Relaxed structures from a DFT study of one Pd atom on free-standing pristine monolayer h-BN, at 6% biaxial tension

They can include metastable forms and reference structures, such as a clean host or a free molecule. Learned potentials proposed many of the starting structures, and made any amorphous part.

A slab (B36N36Pd), relaxed in r2SCAN+rVV10:
73
Lattice="15.8962 0 0 -7.9481 13.7665 0 0 0 14" pbc="T T F"
N 1.342 0.762 6.046
N 3.981 0.764 6.044
N 6.625 0.765 6.044
N 9.27 0.765 6.045
N 11.909 0.762 6.047
N 14.573 0.764 5.965
B 2.658 1.529 6.046
B 5.302 1.53 6.044
B 7.948 1.53 6.044
B 10.593 1.529 6.046
N 0.006 3.075 6.046
N 2.654 3.062 6.047
N 5.301 3.06 6.045
N 7.949 3.06 6.045
N 10.597 3.062 6.047
N 13.244 3.075 6.045
B -1.323 3.834 6.043
B 1.329 3.831 6.045
B 3.976 3.825 6.046
B 6.625 3.825 6.045
B 9.274 3.825 6.045
B 11.922 3.831 6.045
N -1.323 5.361 6.042
N 1.328 5.359 6.044
N 3.976 5.355 6.045
N 6.625 5.354 6.045
N 9.274 5.355 6.045
N 11.922 5.359 6.044
B -2.648 6.123 6.042
B 0.003 6.123 6.042
B 2.652 6.121 6.044
B 5.301 6.119 6.045
B 7.95 6.119 6.045
B 10.599 6.121 6.044
N 2.651 7.649 6.044
N 5.3 7.648 6.045
N 7.95 7.648 6.045
N 10.6 7.649 6.044
N -2.648 7.651 6.043
N 0.002 7.651 6.043
B -3.972 8.414 6.043
B -1.323 8.415 6.043
B 1.326 8.414 6.043
B 3.975 8.412 6.044
B 6.625 8.413 6.045
B 9.276 8.412 6.044
N -3.971 9.942 6.043
N -1.323 9.943 6.043
N 1.325 9.942 6.043
N 3.973 9.939 6.044
N 6.625 9.94 6.047
N 9.278 9.94 6.044
B -5.294 10.706 6.042
B -2.647 10.708 6.043
B 0.001 10.708 6.043
B 2.649 10.706 6.043
B 5.296 10.703 6.045
B 7.954 10.703 6.045
N -5.292 12.235 6.042
N -2.646 12.237 6.043
N 0 12.237 6.044
N 2.646 12.235 6.042
N 5.29 12.226 6.046
N 7.96 12.227 6.045
B -6.614 12.998 6.043
B -3.969 13.001 6.043
B -1.323 13.002 6.043
B 1.323 13.001 6.043
B 3.968 12.998 6.044
B 0.021 1.542 6.084
B 13.229 1.542 6.082
B 6.625 12.98 6.079
Pd 14.584 0.787 8.035

A slab (B36N36Pd), relaxed in r2SCAN+rVV10:
73
Lattice="15.8962 0 0 -7.9481 13.7665 0 0 0 14" pbc="T T F"
N 1.328 0.8 6.046
N 3.975 0.787 6.047
N 6.623 0.786 6.045
N 9.271 0.786 6.045
N 11.918 0.787 6.047
N 14.566 0.8 6.046
B -0.001 1.56 6.043
B 2.65 1.557 6.045
B 5.298 1.551 6.045
B 7.947 1.551 6.045
B 10.596 1.551 6.046
B 13.243 1.557 6.045
N -0.001 3.086 6.042
N 2.65 3.085 6.044
N 5.298 3.081 6.045
N 7.947 3.08 6.046
N 10.596 3.081 6.045
N 13.244 3.085 6.044
B -1.327 3.849 6.043
B 1.324 3.849 6.043
B 3.974 3.847 6.044
B 6.622 3.845 6.045
B 9.271 3.845 6.045
B 11.92 3.847 6.044
N -1.326 5.377 6.043
N 1.323 5.377 6.043
N 3.972 5.375 6.044
N 6.622 5.374 6.045
N 9.272 5.374 6.045
N 11.921 5.375 6.044
B -2.65 6.14 6.043
B -0.001 6.141 6.043
B 2.648 6.14 6.043
B 5.296 6.138 6.044
B 7.947 6.139 6.046
B 10.597 6.138 6.044
N -2.649 7.668 6.043
N -0.001 7.669 6.043
N 2.646 7.668 6.043
N 5.294 7.665 6.044
N 7.947 7.666 6.047
N 10.6 7.665 6.044
B -3.973 8.431 6.043
B -1.325 8.433 6.043
B 1.322 8.433 6.043
B 3.97 8.431 6.043
B 6.618 8.429 6.046
B 9.276 8.429 6.045
N -3.97 9.96 6.042
N -1.324 9.962 6.043
N 1.322 9.962 6.043
N 3.967 9.961 6.042
N 6.612 9.952 6.046
N 9.282 9.952 6.046
B -5.292 10.724 6.043
B -2.647 10.727 6.043
B -0.001 10.728 6.043
B 2.644 10.727 6.043
B 5.29 10.724 6.043
N -5.285 12.255 6.045
N -2.646 12.257 6.044
N -0.001 12.257 6.044
N 2.643 12.257 6.044
N 5.282 12.255 6.045
N 7.947 12.259 5.965
B -3.969 13.022 6.045
B -1.324 13.023 6.044
B 1.322 13.023 6.044
B 3.966 13.022 6.045
B 7.947 10.706 6.083
B -6.605 13.034 6.081
B 6.602 13.034 6.081
Pd 7.947 12.248 8.035

A slab (B36N36Pd), relaxed in r2SCAN+rVV10:
73
Lattice="15.8962 0 0 -7.9481 13.7665 0 0 0 14" pbc="T T F"
N 1.334 0.733 6.045
N 3.978 0.741 6.041
N 6.624 0.743 6.043
N 9.27 0.743 6.043
N 11.916 0.741 6.041
N 14.56 0.733 6.044
B 2.656 1.504 6.042
B 5.301 1.507 6.042
B 7.947 1.508 6.043
B 10.593 1.507 6.042
B 13.238 1.504 6.042
N 0 3.037 5.965
N 2.663 3.035 6.046
N 5.303 3.037 6.044
N 7.947 3.038 6.044
N 10.591 3.037 6.044
N 13.23 3.034 6.046
B 3.98 3.802 6.045
B 6.624 3.803 6.044
B 9.27 3.803 6.044
B 11.914 3.802 6.045
N -1.33 5.347 6.046
N 1.328 5.347 6.045
N 3.976 5.334 6.046
N 6.623 5.333 6.045
N 9.271 5.332 6.045
N 11.918 5.334 6.047
B -2.653 6.104 6.045
B -0.001 6.106 6.043
B 2.65 6.104 6.045
B 5.298 6.098 6.045
B 7.947 6.097 6.044
B 10.596 6.098 6.045
N -2.652 7.632 6.044
N -0.001 7.633 6.041
N 2.65 7.632 6.043
N 5.298 7.628 6.045
N 7.947 7.627 6.045
N 10.596 7.628 6.045
B -3.976 8.394 6.044
B -1.327 8.395 6.042
B 1.324 8.395 6.042
B 3.974 8.393 6.043
B 6.622 8.392 6.044
B 9.272 8.392 6.044
N -3.975 9.922 6.044
N -1.326 9.923 6.043
N 1.324 9.923 6.043
N 3.973 9.922 6.043
N 6.622 9.921 6.044
N 9.272 9.921 6.044
B -5.299 10.685 6.043
B -2.65 10.686 6.043
B -0.001 10.687 6.042
B 2.648 10.686 6.043
B 5.297 10.685 6.043
B 7.947 10.685 6.045
N -5.297 12.212 6.043
N -2.649 12.215 6.043
N -0.001 12.216 6.042
N 2.647 12.215 6.043
N 5.294 12.212 6.043
N 7.947 12.213 6.046
B -6.62 12.975 6.044
B -3.972 12.978 6.042
B -1.325 12.98 6.042
B 1.323 12.98 6.042
B 3.97 12.978 6.042
B 6.618 12.975 6.044
B -0.001 1.486 6.078
B -1.345 3.814 6.084
B 1.343 3.814 6.081
Pd -0.015 3.06 8.035

A slab (B36N36Pd), relaxed in r2SCAN+rVV10:
73
Lattice="15.8962 0 0 -7.9481 13.7665 0 0 0 14" pbc="T T F"
N 1.314 0.773 5.966
N 3.978 0.767 6.044
N 6.618 0.77 6.043
N 9.262 0.77 6.044
N 11.907 0.77 6.043
N 14.546 0.767 6.044
B 5.295 1.534 6.044
B 7.94 1.535 6.044
B 10.585 1.535 6.044
B 13.23 1.534 6.044
N -0.015 3.079 6.046
N 2.644 3.079 6.046
N 5.291 3.067 6.047
N 7.939 3.065 6.045
N 10.586 3.065 6.045
N 13.234 3.067 6.047
B -1.337 3.836 6.045
B 1.314 3.838 6.043
B 3.966 3.836 6.045
B 6.614 3.83 6.045
B 9.263 3.83 6.044
B 11.911 3.83 6.045
N -1.337 5.364 6.044
N 1.314 5.365 6.042
N 3.965 5.364 6.044
N 6.614 5.36 6.045
N 9.263 5.359 6.045
N 11.911 5.36 6.045
B -2.66 6.126 6.044
B -0.011 6.128 6.043
B 2.64 6.128 6.043
B 5.289 6.126 6.044
B 7.938 6.124 6.045
B 10.587 6.124 6.045
N -2.659 7.654 6.044
N -0.01 7.656 6.043
N 2.639 7.656 6.043
N 5.288 7.654 6.044
N 7.937 7.653 6.045
N 10.588 7.653 6.045
B -3.983 8.417 6.044
B -1.335 8.419 6.043
B 1.314 8.42 6.043
B 3.963 8.419 6.043
B 6.612 8.417 6.044
B 9.263 8.418 6.045
N -3.981 9.944 6.044
N -1.333 9.947 6.043
N 1.314 9.948 6.043
N 3.962 9.947 6.043
N 6.61 9.944 6.044
N 9.263 9.945 6.047
B -5.305 10.708 6.045
B -2.657 10.711 6.042
B -0.009 10.713 6.043
B 2.638 10.713 6.042
B 5.286 10.711 6.042
B 7.933 10.708 6.045
N -5.298 12.231 6.046
N -2.654 12.24 6.041
N -0.009 12.242 6.043
N 2.637 12.242 6.043
N 5.283 12.24 6.041
N 7.927 12.231 6.046
B -3.977 13.003 6.043
B -1.331 13.006 6.042
B 1.314 13.007 6.043
B 3.96 13.006 6.042
B 6.605 13.003 6.042
B -0.03 1.547 6.079
B 2.659 1.547 6.079
B -6.634 12.986 6.086
Pd 1.31 0.734 8.035

A slab (B36N36Pd), relaxed in r2SCAN+rVV10:
73
Lattice="15.8962 0 0 -7.9481 13.7665 0 0 0 14" pbc="T T F"
N 1.603 0.51 6.405
N 4.074 0.703 6.4
N 6.664 0.74 6.41
N 9.272 0.767 6.425
B 2.721 1.412 6.449
B 5.342 1.492 6.411
B 7.953 1.522 6.414
N 5.287 3.025 6.429
N 7.925 3.047 6.412
N 10.542 3.097 6.416
B 6.598 3.796 6.418
B 9.233 3.829 6.406
B 11.83 3.937 6.395
N 3.954 5.322 6.44
N 6.601 5.322 6.416
N 9.242 5.351 6.395
N 11.869 5.434 6.37
N -1.378 5.484 6.401
B 2.649 6.11 6.434
B 5.282 6.074 6.423
B 7.927 6.086 6.403
B 10.563 6.139 6.382
B -2.692 6.199 6.378
B -0.007 6.17 6.424
N 2.66 7.638 6.422
N 5.292 7.601 6.415
N 7.945 7.599 6.397
N 10.601 7.635 6.384
N -2.643 7.684 6.384
N 0.021 7.676 6.41
B 6.624 8.34 6.404
B 9.29 8.349 6.387
B -3.955 8.401 6.384
B -1.299 8.43 6.398
B 1.354 8.42 6.418
B 3.984 8.376 6.419
N 9.329 9.84 6.38
N -3.911 9.892 6.385
N -1.273 9.938 6.402
N 1.368 9.947 6.421
N 3.994 9.907 6.422
N 6.643 9.851 6.402
B 8.014 10.533 6.385
B -5.212 10.608 6.373
B 5.316 10.622 6.419
B -2.586 10.679 6.392
B 0.05 10.707 6.415
B 2.689 10.705 6.433
N 8.045 12.015 6.356
N -5.146 12.088 6.359
N -2.563 12.194 6.393
N 0.055 12.228 6.419
B -6.382 12.864 6.352
B -3.866 12.935 6.383
B -1.264 12.983 6.407
B 1.36 13.009 6.436
B 10.558 1.557 6.451
N 2.615 3.019 6.504
N 13.114 3.256 6.467
B 3.941 3.78 6.457
B 1.3 3.863 6.547
B -1.454 4.028 6.51
N 1.316 5.38 6.452
N 2.697 12.247 6.458
N 5.334 12.164 6.471
B 3.994 13.039 6.519
N 11.871 0.818 6.56
B 6.722 12.603 6.57
N -0.13 3.315 6.712
B 13.022 1.782 6.857
B -0.587 2.105 7.263
Pd -0.131 0.23 7.543
N 14.147 1.468 7.648
